Relaxed point defects in LiK3Mo6Se8 (P-1)

Each is one defect in a periodic cell, named by the atoms that it adds and removes. Nearby atoms may have rearranged, and its site needn't be the most stable one. Unless it was free, the lattice is the bulk crystal's, which may come from another functional.

One Se vacancy (K12Li4Mo24Se31), relaxed in r2SCANh:
71
Lattice="-6.1787 5.5328 -8.6976 1.6635 11.064 -17.3352 6.1021 -8.4775 -8.2593" pbc="T T T"
K 1.65 7.002 -30.648
Mo -1.947 12.608 -27.595
Mo 4.188 5.595 -27.378
Se -0.806 10.276 -27.304
Se 2.004 4.577 -26.484
Li 1.542 9.527 -25.907
Mo -3.174 13.757 -25.618
Mo 2.978 6.744 -25.387
Mo -1.994 11.437 -25.258
Mo 4.156 4.412 -25.045
Se 0.369 7.56 -24.874
Se 3.184 1.891 -24.131
Se 0.205 11.304 -23.877
Se 6.386 4.272 -23.67
Se -3.137 12.667 -23.255
Se 3.023 5.645 -23.03
K 1.705 8.498 -22.171
K 0.824 1.525 -21.993
K -1.856 10.314 -21.6
K 4.303 3.293 -21.38
K 0.737 5.118 -20.785
Se -0.607 7.959 -19.927
Se 5.584 0.992 -19.655
Se -3.942 9.346 -19.302
Se 2.226 2.359 -19.114
Mo -2.783 7.051 -18.923
Se -0.776 11.742 -18.851
Mo 3.384 0.054 -18.734
Se -1.634 4.727 -18.637
Se 2.04 6.06 -18.026
Se 1.169 -0.958 -17.881
Mo -1.74 9.212 -17.92
Mo 4.406 2.204 -17.672
Mo -0.563 6.887 -17.555
Li 1.668 11.05 -17.366
Mo 5.573 -0.116 -17.309
Li 0.902 3.949 -17.215
Mo -4.004 8.211 -16.955
Mo 2.168 1.154 -16.735
Mo -2.827 5.884 -16.591
Se 0.406 9.058 -16.456
Mo 3.294 -1.091 -16.395
Se -0.419 2.01 -16.219
Se 3.182 3.342 -15.625
Mo -1.783 8.046 -15.577
Se 2.33 -3.604 -15.449
Mo 4.264 0.989 -15.357
Se -0.623 5.755 -15.213
Se 5.465 -1.268 -14.968
Se -3.967 7.136 -14.593
K 0.853 3.019 -13.516
K -2.704 4.802 -12.918
K 3.369 -2.107 -12.722
K 0.767 6.643 -12.313
K -0.144 -0.346 -12.133
Se -1.424 2.467 -11.242
Se 4.689 -4.53 -11.049
Se -4.773 3.836 -10.622
Se 1.375 -3.165 -10.395
Se -1.566 6.197 -10.212
Se 1.201 0.504 -9.351
Mo -2.57 3.711 -9.237
Mo 3.58 -3.321 -9.012
Mo -1.396 1.381 -8.876
Li 0.741 5.503 -8.785
Mo 4.749 -5.643 -8.68
Se -0.424 3.533 -7.771
Se 2.401 -2.173 -6.961
Mo -2.62 2.533 -6.897
Mo 3.54 -4.501 -6.684
K -0.094 1.111 -3.657
